Relaxed structures: bilayer TcO3F

The layers stand free in vacuum.

One layer alone (4 F, 12 O and 4 Tc atoms), relaxed in r2SCAN+rVV10:
20
Lattice="4.9626 0 0 0 9.1428 0 0 0 25.92" pbc="T T F"
O 0.516 2.965 13.5
O 1.966 7.537 13.5
O 3.316 4.362 14.112
O 4.128 8.933 14.112
Tc 4.623 3.581 14.786
Tc 2.82 8.153 14.786
F 1.77 0.712 14.945
F 0.711 5.283 14.945
O 3.918 2.217 15.575
O 3.526 6.788 15.575
O 1.437 3.077 16.077
O 1.044 7.648 16.077
F 3.192 0.01 16.707
F 4.252 4.582 16.707
Tc 2.142 1.712 16.866
Tc 0.339 6.284 16.866
O 0.834 0.932 17.541
O 1.647 5.504 17.541
O 2.997 2.329 18.152
O 4.447 6.901 18.152
